Relaxed crystal structures

Sc4SbO4(AsO4)3 (P-4m2), relaxed in r2SCAN:
{"group": "P-4m2", "cell": {"a": 6.757, "c": 6.257}, "sites": [["Sb", "1a", 0, 0, 0], ["As", "1c", 0.5, 0.5, 0.5], ["As", "2g", 0, 0.5, 0.2393], ["Sc", "1d", 0, 0, 0.5], ["Sc", "1b", 0.5, 0.5, 0], ["Sc", "2g", 0, 0.5, 0.7295], ["O", "4j", 0.1968, 0, 0.2075], ["O", "4j", 0.314, 0, 0.5808], ["O", "4k", 0.1872, 0.5, 0.0609], ["O", "4k", 0.3139, 0.5, 0.6797]]}

Sc3HfSiO4(AsO4)3 (P-4m2), relaxed in r2SCAN:
{"group": "P-4m2", "cell": {"a": 6.697, "c": 6.065}, "sites": [["Si", "1a", 0, 0, 0], ["As", "1c", 0.5, 0.5, 0.5], ["As", "2g", 0, 0.5, 0.2492], ["Hf", "1d", 0, 0, 0.5], ["Sc", "1b", 0.5, 0.5, 0], ["Sc", "2g", 0, 0.5, 0.7562], ["O", "4j", 0.1814, 0, 0.1823], ["O", "4j", 0.3136, 0, 0.5646], ["O", "4k", 0.1882, 0.5, 0.0684], ["O", "4k", 0.3124, 0.5, 0.6835]]}

Sc3In(AsO4)4 (P-4m2), relaxed in r2SCAN:
{"group": "P-4m2", "cell": {"a": 6.754, "c": 6.139}, "sites": [["As", "1a", 0, 0, 0], ["As", "1c", 0.5, 0.5, 0.5], ["As", "2g", 0, 0.5, 0.2488], ["In", "1d", 0, 0, 0.5], ["Sc", "1b", 0.5, 0.5, 0], ["Sc", "2g", 0, 0.5, 0.7498], ["O", "4j", 0.1886, 0, 0.1794], ["O", "4j", 0.3167, 0, 0.5644], ["O", "4k", 0.1866, 0.5, 0.0669], ["O", "4k", 0.314, 0.5, 0.6835]]}

Sc2BAs3O12 (P63/m), relaxed in r2SCAN:
{"group": "P6_3/m", "cell": {"a": 8.425, "c": 7.934}, "sites": [["Sc", "4f", "1/3", "2/3", 0.051], ["B", "2a", 0, 0, 0.25], ["As", "6h", 0.3545, 0.307, 0.25], ["O", "6h", 0.116, 0.1848, 0.25], ["O", "6h", 0.3927, 0.5229, 0.25], ["O", "12i", 0.4311, 0.2588, 0.0757]]}

CdSc4Hf(AsO4)6 (Cm), relaxed in r2SCAN:
{"group": "Cm", "cell": {"a": 9.14, "b": 6.765, "c": 14.09, "beta": 103.2}, "sites": [["Cd", "2a", 0.2509, 0, 0.2516], ["Hf", "2a", 0.5803, 0, 0.9161], ["Sc", "2a", 0.9165, 0, 0.5827], ["Sc", "2a", 0.8362, 0, 0.1762], ["Sc", "2a", 0.4989, 0, 0.499], ["Sc", "2a", 0.1641, 0, 0.8318], ["As", "2a", -0.0049, 0, -0.0017], ["As", "2a", 0.6701, 0, 0.3366], ["As", "2a", 0.3331, 0, 0.6681], ["As", "2a", 0.0837, 0, 0.4222], ["As", "2a", 0.7466, 0, 0.7484], ["As", "2a", 0.418, 0, 0.0826], ["O", "2a", 0.0508, 0, 0.1183], ["O", "2a", 0.8077, 0, 0.9831], ["O", "4b", 0.061, 0.1857, 0.9374], ["O", "2a", 0.7375, 0, 0.4592], ["O", "2a", 0.4886, 0, 0.3423], ["O", "4b", 0.7251, 0.1809, 0.2706], ["O", "2a", 0.3949, 0, 0.7923], ["O", "2a", 0.1493, 0, 0.671], ["O", "4b", 0.3975, 0.1888, 0.6129], ["O", "2a", 0.0115, 0, 0.3018], ["O", "2a", 0.2691, 0, 0.432], ["O", "4b", 0.0238, 0.1859, 0.4847], ["O", "2a", 0.687, 0, 0.6272], ["O", "2a", 0.9323, 0, 0.756], ["O", "4b", 0.6798, 0.1835, 0.8097], ["O", "2a", 0.3577, 0, 0.9574], ["O", "2a", 0.6032, 0, 0.0765], ["O", "4b", 0.3591, 0.1951, 0.1352]]}

CdSc4Hf(AsO4)6 (Imm2), relaxed in r2SCAN:
{"group": "Imm2", "cell": {"a": 6.775, "b": 6.775, "c": 18.429}, "sites": [["Cd", "2b", 0, 0.5, 0.5819], ["Hf", "2b", 0, 0.5, 0.9157], ["Sc", "2b", 0, 0.5, 0.2508], ["Sc", "2a", 0, 0, 0.1651], ["Sc", "2a", 0, 0, 0.5013], ["Sc", "2a", 0, 0, 0.8309], ["As", "2a", 0, 0, 0.0001], ["As", "2a", 0, 0, 0.3321], ["As", "2a", 0, 0, 0.6656], ["As", "2b", 0, 0.5, 0.0832], ["As", "2b", 0, 0.5, 0.4143], ["As", "2b", 0, 0.5, 0.7502], ["O", "4c", 0.1815, 0, 0.0609], ["O", "4d", 0, 0.1865, 0.9379], ["O", "4c", 0.1892, 0, 0.3926], ["O", "4d", 0, 0.1883, 0.2731], ["O", "4c", 0.1844, 0, 0.7277], ["O", "4d", 0, 0.1803, 0.6034], ["O", "4d", 0, 0.3145, 0.1435], ["O", "4c", 0.3191, 0, 0.5189], ["O", "4d", 0, 0.3036, 0.4692], ["O", "4c", 0.3127, 0, 0.8531], ["O", "4d", 0, 0.3178, 0.8145], ["O", "4c", 0.3045, 0, 0.1959]]}

ZnSc4Hf(AsO4)6 (Imm2), relaxed in r2SCAN:
{"group": "Imm2", "cell": {"a": 6.703, "b": 6.703, "c": 18.407}, "sites": [["Zn", "2b", 0, 0.5, 0.5806], ["Hf", "2b", 0, 0.5, 0.9155], ["Sc", "2b", 0, 0.5, 0.2508], ["Sc", "2a", 0, 0, 0.1649], ["Sc", "2a", 0, 0, 0.502], ["Sc", "2a", 0, 0, 0.8309], ["As", "2a", 0, 0, 0.0013], ["As", "2a", 0, 0, 0.332], ["As", "2a", 0, 0, 0.6646], ["As", "2b", 0, 0.5, 0.0832], ["As", "2b", 0, 0.5, 0.4161], ["As", "2b", 0, 0.5, 0.7484], ["O", "4c", 0.1889, 0, 0.0608], ["O", "4d", 0, 0.1874, 0.9386], ["O", "4c", 0.1892, 0, 0.3929], ["O", "4d", 0, 0.1891, 0.2729], ["O", "4c", 0.1857, 0, 0.7272], ["O", "4d", 0, 0.1876, 0.6036], ["O", "4d", 0, 0.3131, 0.1433], ["O", "4c", 0.3177, 0, 0.5191], ["O", "4d", 0, 0.3059, 0.4729], ["O", "4c", 0.312, 0, 0.8545], ["O", "4d", 0, 0.3171, 0.8133], ["O", "4c", 0.306, 0, 0.1927]]}

ZnSc4Hf(AsO4)6 (Cm), relaxed in r2SCAN:
{"group": "Cm", "cell": {"a": 8.342, "b": 5.554, "c": 20.673, "beta": 92.83}, "sites": [["Zn", "2a", 0.0299, 0, -0.0262], ["Hf", "2a", -0.0383, 0, 0.1725], ["Sc", "2a", -0.0202, 0, 0.3415], ["Sc", "2a", -0.0011, 0, 0.5029], ["Sc", "2a", 0.0196, 0, 0.6642], ["Sc", "2a", 0.039, 0, 0.8256], ["As", "2a", 0.3127, 0, 0.0969], ["As", "2a", 0.3404, 0, 0.4198], ["As", "2a", 0.38, 0, 0.7426], ["As", "2a", 0.6179, 0, 0.2599], ["As", "2a", 0.6578, 0, 0.5811], ["As", "2a", 0.6944, 0, 0.9069], ["O", "2a", 0.22, 0, 0.0253], ["O", "2a", 0.2233, 0, 0.3521], ["O", "2a", 0.2628, 0, 0.6749], ["O", "2a", 0.2003, 0, 0.1626], ["O", "2a", 0.2384, 0, 0.4865], ["O", "2a", 0.2784, 0, 0.8093], ["O", "2a", 0.7236, 0, 0.1936], ["O", "2a", 0.7582, 0, 0.5134], ["O", "2a", 0.8022, 0, 0.8411], ["O", "2a", 0.7349, 0, 0.3269], ["O", "2a", 0.7761, 0, 0.6478], ["O", "2a", 0.8038, 0, 0.977], ["O", "4b", 0.4353, 0.2406, 0.1066], ["O", "4b", 0.4611, 0.2507, 0.4195], ["O", "4b", 0.5004, 0.2511, 0.7422], ["O", "4b", 0.4993, 0.2529, 0.2581], ["O", "4b", 0.537, 0.2508, 0.5808], ["O", "4b", 0.573, 0.2485, 0.9027]]}

ZnSc4Hf(AsO4)6 (C2/m), relaxed in r2SCAN:
{"group": "C2/m", "cell": {"a": 8.304, "b": 5.59, "c": 20.209, "beta": 91.39}, "sites": [["Zn", "2a", 0, 0, 0], ["Sc", "4i", 0.0032, 0, 0.6755], ["Sc", "4i", 0.0106, 0, 0.8431], ["Hf", "2c", 0, 0, 0.5], ["As", "4i", 0.3369, 0, 0.0838], ["As", "4i", 0.3521, 0, 0.4181], ["As", "4i", 0.3561, 0, 0.7472], ["O", "4i", 0.2278, 0, 0.0144], ["O", "4i", 0.2303, 0, 0.1538], ["O", "4i", 0.2401, 0, 0.3504], ["O", "4i", 0.2427, 0, 0.4871], ["O", "4i", 0.2457, 0, 0.6759], ["O", "4i", 0.2462, 0, 0.8134], ["O", "8j", 0.0225, 0.2523, 0.254], ["O", "8j", 0.0277, 0.2501, 0.5778], ["O", "8j", 0.0394, 0.2558, 0.9126]]}

CdSc4Hf(AsO4)6 (C2), relaxed in r2SCAN:
{"group": "I2", "cell": {"a": 4.821, "b": 32.597, "c": 4.832, "beta": 90.04}, "sites": [["Cd", "2b", 0, 0.5859, 0.5], ["Sc", "2b", 0, 0.9142, 0.5], ["Sc", "2b", 0, 0.2503, 0.5], ["Sc", "2a", 0, 0.1675, 0], ["Hf", "2a", 0, 0.5005, 0], ["Sc", "2a", 0, 0.8324, 0], ["As", "2a", 0, -0.0027, 0], ["As", "2a", 0, 0.3335, 0], ["As", "2a", 0, 0.6702, 0], ["As", "2b", 0, 0.0831, 0.5], ["As", "2b", 0, 0.416, 0.5], ["As", "2b", 0, 0.7515, 0.5], ["O", "4c", 0.2593, 0.022, 0.1635], ["O", "4c", 0.2575, 0.3606, 0.1621], ["O", "4c", 0.2595, 0.6963, 0.168], ["O", "4c", 0.168, 0.9717, 0.7382], ["O", "4c", 0.1623, 0.3082, 0.7395], ["O", "4c", 0.1656, 0.6445, 0.7468], ["O", "4c", 0.2533, 0.0529, 0.6485], ["O", "4c", 0.2603, 0.3903, 0.6603], ["O", "4c", 0.2592, 0.7261, 0.6647], ["O", "4c", 0.147, 0.1105, 0.2457], ["O", "4c", 0.1623, 0.4427, 0.2397], ["O", "4c", 0.1636, 0.7785, 0.2434]]}
